Relaxed structures from a DFT study of cyclo[CH2CH2CHCHCH] adsorbed on Si-terminated C49-TiSi2(021) (axes a < c < b)

They can include metastable forms and reference structures, such as a clean host or a free molecule. Learned potentials proposed many of the starting structures, and made any amorphous part.

A slab (C5H7Si60Ti30), relaxed in rev-vdW-DF2 with the first 50 atoms held:
102
Lattice="11.7086 0 0 -1.6479 11.592 0 0 0 25" pbc="T T F"
Si 1.822 2.099 6
Si 10.859 4.418 6
Si 8.188 6.736 6
Si 5.517 9.055 6
Si 2.845 11.373 6
Si 8.806 2.053 6.371
Si 6.135 4.371 6.371
Si 3.464 6.689 6.371
Si 0.793 9.008 6.371
Si 9.83 11.326 6.371
Ti 7.108 0.096 7.026
Ti 4.437 2.414 7.026
Ti 1.766 4.732 7.026
Ti -0.906 7.051 7.026
Ti 8.132 9.369 7.026
Ti 11.299 2.226 7.299
Ti 8.627 4.544 7.299
Ti 5.956 6.863 7.299
Ti 3.285 9.181 7.299
Ti 0.614 11.499 7.299
Si 9.6 0.269 7.954
Si 6.929 2.587 7.954
Si 4.258 4.906 7.954
Si 1.586 7.224 7.954
Si -1.085 9.543 7.954
Si 4.876 0.222 8.325
Si 2.205 2.541 8.325
Si -0.466 4.859 8.325
Si 8.571 7.177 8.325
Si 5.9 9.496 8.325
Si 0.732 0.844 9.162
Si 9.77 3.162 9.162
Si 7.098 5.481 9.162
Si 4.427 7.799 9.162
Si 1.756 10.117 9.162
Si 7.717 0.797 9.533
Si 5.045 3.115 9.533
Si 2.374 5.434 9.533
Si -0.297 7.752 9.533
Si 8.74 10.07 9.533
Ti 3.347 1.158 10.188
Ti 0.676 3.477 10.188
Ti 9.713 5.795 10.188
Ti 7.042 8.114 10.188
Ti 4.371 10.432 10.188
Ti 10.209 0.97 10.46
Ti 7.538 3.289 10.46
Ti 4.866 5.607 10.46
Ti 2.195 7.926 10.46
Ti -0.476 10.244 10.46
Si 5.841 1.337 11.135
Si 3.194 3.671 11.116
Si 0.512 5.996 11.116
Si 9.54 8.287 11.138
Si 6.863 10.605 11.143
Si 1.119 1.268 11.477
Si 10.132 3.605 11.478
Si 7.512 5.93 11.496
Si 4.821 8.253 11.493
Si 2.144 10.589 11.494
Si 8.677 1.925 12.325
Si 6.001 4.255 12.321
Si 0.697 8.858 12.321
Si 9.723 11.182 12.325
Si 1.232 4.118 12.629
Si 3.442 6.667 12.55
Si 3.92 1.849 12.811
Si 10.319 6.45 12.817
Si 7.64 8.771 12.811
Si 4.938 11.116 12.81
Ti 11.218 2.135 13.273
Ti 6.004 6.791 13.322
Ti 3.209 9.221 13.322
Ti 0.57 11.432 13.346
Ti 8.566 4.492 13.355
Ti 6.442 2.065 13.62
Ti 3.637 4.397 13.632
Ti 1.166 6.546 13.628
Ti 10.176 8.989 13.62
Ti 7.483 11.32 13.615
Si 1.966 2.368 14.193
Si -0.577 4.578 14.212
Si 4.762 0.162 14.354
Si 8.53 7.056 14.357
Si 5.848 9.435 14.418
Si 8.877 2.141 14.643
Si 6.123 4.479 14.627
Si 0.902 9.029 14.625
Si 9.909 11.414 14.642
Si 4.325 7.681 15.06
C 2.131 5.1 15.295
C 0.627 5.309 15.611
C 2.371 3.611 15.678
H 0.385 6.388 15.776
H 3.404 3.456 16.038
H 2.734 5.758 15.955
H 0.745 2.41 16.618
C 1.348 3.306 16.835
C 0.447 4.555 16.951
H -0.601 4.301 17.169
H 1.885 3.111 17.776
H 0.808 5.209 17.762

A slab (C5H7Si60Ti30), relaxed in rev-vdW-DF2 with the first 50 atoms held:
102
Lattice="11.7086 0 0 -1.6479 11.592 0 0 0 25" pbc="T T F"
Si 1.822 2.099 6
Si 10.859 4.418 6
Si 8.188 6.736 6
Si 5.517 9.055 6
Si 2.845 11.373 6
Si 8.806 2.053 6.371
Si 6.135 4.371 6.371
Si 3.464 6.689 6.371
Si 0.793 9.008 6.371
Si 9.83 11.326 6.371
Ti 7.108 0.096 7.026
Ti 4.437 2.414 7.026
Ti 1.766 4.732 7.026
Ti -0.906 7.051 7.026
Ti 8.132 9.369 7.026
Ti 11.299 2.226 7.299
Ti 8.627 4.544 7.299
Ti 5.956 6.863 7.299
Ti 3.285 9.181 7.299
Ti 0.614 11.499 7.299
Si 9.6 0.269 7.954
Si 6.929 2.587 7.954
Si 4.258 4.906 7.954
Si 1.586 7.224 7.954
Si -1.085 9.543 7.954
Si 4.876 0.222 8.325
Si 2.205 2.541 8.325
Si -0.466 4.859 8.325
Si 8.571 7.177 8.325
Si 5.9 9.496 8.325
Si 0.732 0.844 9.162
Si 9.77 3.162 9.162
Si 7.098 5.481 9.162
Si 4.427 7.799 9.162
Si 1.756 10.117 9.162
Si 7.717 0.797 9.533
Si 5.045 3.115 9.533
Si 2.374 5.434 9.533
Si -0.297 7.752 9.533
Si 8.74 10.07 9.533
Ti 3.347 1.158 10.188
Ti 0.676 3.477 10.188
Ti 9.713 5.795 10.188
Ti 7.042 8.114 10.188
Ti 4.371 10.432 10.188
Ti 10.209 0.97 10.46
Ti 7.538 3.289 10.46
Ti 4.866 5.607 10.46
Ti 2.195 7.926 10.46
Ti -0.476 10.244 10.46
Si 5.846 1.336 11.129
Si 3.169 3.66 11.139
Si 9.543 8.288 11.14
Si 6.867 10.61 11.131
Si 0.509 5.982 11.183
Si 1.146 1.315 11.494
Si 10.152 3.603 11.482
Si 7.504 5.959 11.498
Si 4.834 8.271 11.506
Si 2.17 10.588 11.502
Si 8.698 1.926 12.325
Si 6.025 4.257 12.313
Si 3.352 6.573 12.316
Si 0.698 8.89 12.327
Si 9.733 11.201 12.312
Si 3.944 1.82 12.787
Si 7.616 8.785 12.801
Si 4.951 11.099 12.799
Si 1.251 4.148 12.921
Si 10.296 6.451 12.902
Ti 11.251 2.117 13.287
Ti 8.53 4.483 13.287
Ti 5.914 6.806 13.315
Ti 3.245 9.132 13.326
Ti 0.564 11.462 13.3
Ti 6.468 2.044 13.61
Ti 3.794 4.362 13.612
Ti 10.153 9.009 13.608
Ti 7.481 11.323 13.608
Ti 1.149 6.731 13.73
Si 2.168 2.376 14.347
Si 10.975 4.532 14.307
Si 4.801 0.124 14.362
Si 8.432 7.104 14.366
Si 5.814 9.409 14.363
Si 8.923 2.179 14.636
Si 6.221 4.461 14.627
Si 3.613 6.803 14.61
Si 0.895 9.216 14.62
Si 9.911 11.425 14.625
H -0.615 7.202 16.063
C -0.574 4.932 16.191
C -0.011 6.318 16.264
H 2.505 4.557 16.442
H 0.614 3.088 16.6
H 10.104 4.87 16.578
C 1.267 6.322 16.72
H 1.845 7.225 16.915
C 0.424 4.087 17.023
C 1.715 4.939 17.116
H -0.001 3.937 18.028
H 2.151 4.934 18.128

A slab (C5H7Si60Ti30), relaxed in rev-vdW-DF2 with the first 50 atoms held:
102
Lattice="11.7086 0 0 -1.6479 11.592 0 0 0 25" pbc="T T F"
Si 1.822 2.099 6
Si 10.859 4.418 6
Si 8.188 6.736 6
Si 5.517 9.055 6
Si 2.845 11.373 6
Si 8.806 2.053 6.371
Si 6.135 4.371 6.371
Si 3.464 6.689 6.371
Si 0.793 9.008 6.371
Si 9.83 11.326 6.371
Ti 7.108 0.096 7.026
Ti 4.437 2.414 7.026
Ti 1.766 4.732 7.026
Ti -0.906 7.051 7.026
Ti 8.132 9.369 7.026
Ti 11.299 2.226 7.299
Ti 8.627 4.544 7.299
Ti 5.956 6.863 7.299
Ti 3.285 9.181 7.299
Ti 0.614 11.499 7.299
Si 9.6 0.269 7.954
Si 6.929 2.587 7.954
Si 4.258 4.906 7.954
Si 1.586 7.224 7.954
Si -1.085 9.543 7.954
Si 4.876 0.222 8.325
Si 2.205 2.541 8.325
Si -0.466 4.859 8.325
Si 8.571 7.177 8.325
Si 5.9 9.496 8.325
Si 0.732 0.844 9.162
Si 9.77 3.162 9.162
Si 7.098 5.481 9.162
Si 4.427 7.799 9.162
Si 1.756 10.117 9.162
Si 7.717 0.797 9.533
Si 5.045 3.115 9.533
Si 2.374 5.434 9.533
Si -0.297 7.752 9.533
Si 8.74 10.07 9.533
Ti 3.347 1.158 10.188
Ti 0.676 3.477 10.188
Ti 9.713 5.795 10.188
Ti 7.042 8.114 10.188
Ti 4.371 10.432 10.188
Ti 10.209 0.97 10.46
Ti 7.538 3.289 10.46
Ti 4.866 5.607 10.46
Ti 2.195 7.926 10.46
Ti -0.476 10.244 10.46
Si 5.847 1.338 11.131
Si 3.171 3.657 11.135
Si 0.503 5.974 11.142
Si 9.54 8.294 11.134
Si 6.868 10.613 11.133
Si 1.147 1.315 11.509
Si 10.161 3.611 11.486
Si 7.503 5.961 11.504
Si 4.845 8.281 11.513
Si 2.176 10.599 11.512
Si 8.707 1.935 12.33
Si 6.029 4.262 12.319
Si 3.379 6.584 12.317
Si 0.701 8.909 12.317
Si 9.736 11.207 12.324
Si 3.94 1.819 12.796
Si 7.616 8.788 12.805
Si 4.954 11.104 12.805
Si 1.258 4.144 12.875
Si 10.287 6.462 12.856
Ti 11.253 2.149 13.316
Ti 8.547 4.489 13.289
Ti 5.908 6.809 13.334
Ti 3.245 9.135 13.335
Ti 0.568 11.443 13.333
Ti 6.472 2.051 13.614
Ti 3.783 4.362 13.612
Ti 1.143 6.714 13.56
Ti 10.156 8.994 13.615
Ti 7.485 11.328 13.618
Si 2.15 2.394 14.343
Si 11.039 4.644 14.305
Si 4.806 0.129 14.365
Si 8.449 7.099 14.357
Si 5.813 9.413 14.363
Si 6.216 4.464 14.633
Si 3.547 6.784 14.633
Si 0.878 9.104 14.634
Si 9.912 11.414 14.637
Si 8.92 2.185 14.651
C -0.562 5.078 16.228
H -0.52 6.179 16.279
H 1.495 4.218 16.392
H 8.929 4.939 16.75
H 0.143 2.228 16.789
C 9.922 4.505 16.876
C 0.587 4.375 16.991
C -0.036 3.059 17.503
C 10.205 3.382 17.564
H 0.864 5.01 17.85
H 9.471 2.769 18.088
H 0.381 2.734 18.468

A slab (C5H7Si60Ti30), relaxed in rev-vdW-DF2 with the first 50 atoms held:
102
Lattice="11.7086 0 0 -1.6479 11.592 0 0 0 25" pbc="T T F"
Si 1.822 2.099 6
Si 10.859 4.418 6
Si 8.188 6.736 6
Si 5.517 9.055 6
Si 2.845 11.373 6
Si 8.806 2.053 6.371
Si 6.135 4.371 6.371
Si 3.464 6.689 6.371
Si 0.793 9.008 6.371
Si 9.83 11.326 6.371
Ti 7.108 0.096 7.026
Ti 4.437 2.414 7.026
Ti 1.766 4.732 7.026
Ti -0.906 7.051 7.026
Ti 8.132 9.369 7.026
Ti 11.299 2.226 7.299
Ti 8.627 4.544 7.299
Ti 5.956 6.863 7.299
Ti 3.285 9.181 7.299
Ti 0.614 11.499 7.299
Si 9.6 0.269 7.954
Si 6.929 2.587 7.954
Si 4.258 4.906 7.954
Si 1.586 7.224 7.954
Si -1.085 9.543 7.954
Si 4.876 0.222 8.325
Si 2.205 2.541 8.325
Si -0.466 4.859 8.325
Si 8.571 7.177 8.325
Si 5.9 9.496 8.325
Si 0.732 0.844 9.162
Si 9.77 3.162 9.162
Si 7.098 5.481 9.162
Si 4.427 7.799 9.162
Si 1.756 10.117 9.162
Si 7.717 0.797 9.533
Si 5.045 3.115 9.533
Si 2.374 5.434 9.533
Si -0.297 7.752 9.533
Si 8.74 10.07 9.533
Ti 3.347 1.158 10.188
Ti 0.676 3.477 10.188
Ti 9.713 5.795 10.188
Ti 7.042 8.114 10.188
Ti 4.371 10.432 10.188
Ti 10.209 0.97 10.46
Ti 7.538 3.289 10.46
Ti 4.866 5.607 10.46
Ti 2.195 7.926 10.46
Ti -0.476 10.244 10.46
Si 5.845 1.338 11.137
Si 3.171 3.657 11.129
Si 0.5 5.973 11.135
Si 9.54 8.291 11.129
Si 6.868 10.612 11.137
Si 1.152 1.323 11.507
Si 10.192 3.649 11.508
Si 7.513 5.963 11.507
Si 4.811 8.244 11.487
Si 2.143 10.56 11.487
Si 8.723 1.956 12.296
Si 6.046 4.267 12.318
Si 3.359 6.56 12.32
Si 0.68 8.885 12.32
Si 9.74 11.223 12.318
Si 3.923 1.87 12.806
Si 1.258 4.146 12.811
Si 10.294 6.466 12.811
Si 7.665 8.784 12.807
Si 4.963 11.114 12.843
Ti 11.266 2.182 13.323
Ti 8.588 4.506 13.323
Ti 5.913 6.813 13.333
Ti 3.212 9.097 13.325
Ti 0.57 11.45 13.333
Ti 6.497 2.073 13.573
Ti 3.796 4.357 13.602
Ti 1.122 6.689 13.617
Ti 10.146 9.009 13.602
Ti 7.505 11.361 13.573
Si 4.716 0.057 14.28
Si 5.759 9.315 14.279
Si 2.121 2.445 14.364
Si -0.546 4.768 14.357
Si 8.489 7.081 14.365
Si 8.925 2.19 14.595
Si 6.228 4.478 14.632
Si 3.575 6.756 14.629
Si 0.843 9.127 14.629
Si 9.923 11.433 14.632
C 3.963 9.963 16.053
H 3.255 9.145 16.177
C 5.413 9.78 16.178
C 3.575 11.372 16.179
H 6.702 1.434 16.288
H 6.837 11.481 16.281
H 5.697 8.855 16.702
H 2.619 11.52 16.703
C 6.43 0.502 16.813
C 5.956 11.079 16.811
H 6.175 0.795 17.843
H 6.288 10.868 17.839

A slab (C5H7Si60Ti30), relaxed in rev-vdW-DF2 with the first 50 atoms held:
102
Lattice="11.7086 0 0 -1.6479 11.592 0 0 0 25" pbc="T T F"
Si 1.822 2.099 6
Si 10.859 4.418 6
Si 8.188 6.736 6
Si 5.517 9.055 6
Si 2.845 11.373 6
Si 8.806 2.053 6.371
Si 6.135 4.371 6.371
Si 3.464 6.689 6.371
Si 0.793 9.008 6.371
Si 9.83 11.326 6.371
Ti 7.108 0.096 7.026
Ti 4.437 2.414 7.026
Ti 1.766 4.732 7.026
Ti -0.906 7.051 7.026
Ti 8.132 9.369 7.026
Ti 11.299 2.226 7.299
Ti 8.627 4.544 7.299
Ti 5.956 6.863 7.299
Ti 3.285 9.181 7.299
Ti 0.614 11.499 7.299
Si 9.6 0.269 7.954
Si 6.929 2.587 7.954
Si 4.258 4.906 7.954
Si 1.586 7.224 7.954
Si -1.085 9.543 7.954
Si 4.876 0.222 8.325
Si 2.205 2.541 8.325
Si -0.466 4.859 8.325
Si 8.571 7.177 8.325
Si 5.9 9.496 8.325
Si 0.732 0.844 9.162
Si 9.77 3.162 9.162
Si 7.098 5.481 9.162
Si 4.427 7.799 9.162
Si 1.756 10.117 9.162
Si 7.717 0.797 9.533
Si 5.045 3.115 9.533
Si 2.374 5.434 9.533
Si -0.297 7.752 9.533
Si 8.74 10.07 9.533
Ti 3.347 1.158 10.188
Ti 0.676 3.477 10.188
Ti 9.713 5.795 10.188
Ti 7.042 8.114 10.188
Ti 4.371 10.432 10.188
Ti 10.209 0.97 10.46
Ti 7.538 3.289 10.46
Ti 4.866 5.607 10.46
Ti 2.195 7.926 10.46
Ti -0.476 10.244 10.46
Si 5.846 1.333 11.133
Si 3.201 3.645 11.095
Si 0.487 6.001 11.095
Si 9.534 8.294 11.133
Si 6.862 10.604 11.136
Si 1.117 1.274 11.481
Si 10.141 3.604 11.481
Si 7.506 5.949 11.518
Si 4.838 8.272 11.534
Si 2.162 10.587 11.518
Si 8.691 1.929 12.331
Si 6.035 4.261 12.335
Si 3.355 6.564 12.297
Si 0.698 8.893 12.335
Si 9.724 11.194 12.331
Si 1.272 4.164 12.619
Si 3.936 1.827 12.823
Si 10.292 6.473 12.822
Si 7.611 8.763 12.816
Si 4.933 11.087 12.816
Ti 11.243 2.162 13.305
Ti 8.594 4.489 13.364
Ti 5.895 6.782 13.373
Ti 3.213 9.109 13.373
Ti 0.564 11.458 13.365
Ti 6.448 2.042 13.612
Ti 3.747 4.378 13.554
Ti 1.136 6.643 13.554
Ti 10.152 8.989 13.612
Ti 7.476 11.312 13.604
Si 1.987 2.468 14.206
Si -0.508 4.635 14.206
Si 4.785 0.128 14.385
Si 8.49 7.073 14.385
Si 5.826 9.411 14.382
Si 3.583 6.828 14.644
Si 8.89 2.131 14.651
Si 6.228 4.449 14.651
Si 0.857 9.11 14.651
Si 9.896 11.42 14.651
C 2.238 5.279 15.429
C 2.538 3.742 15.64
C 0.674 5.354 15.643
H 3.61 3.588 15.883
H 0.369 6.39 15.894
H 2.642 5.744 16.361
H 1.325 2.398 16.926
C 1.679 3.439 16.908
H -0.476 3.934 16.906
C 0.496 4.448 16.904
H 2.3 3.587 17.805
H 0.532 5.078 17.807
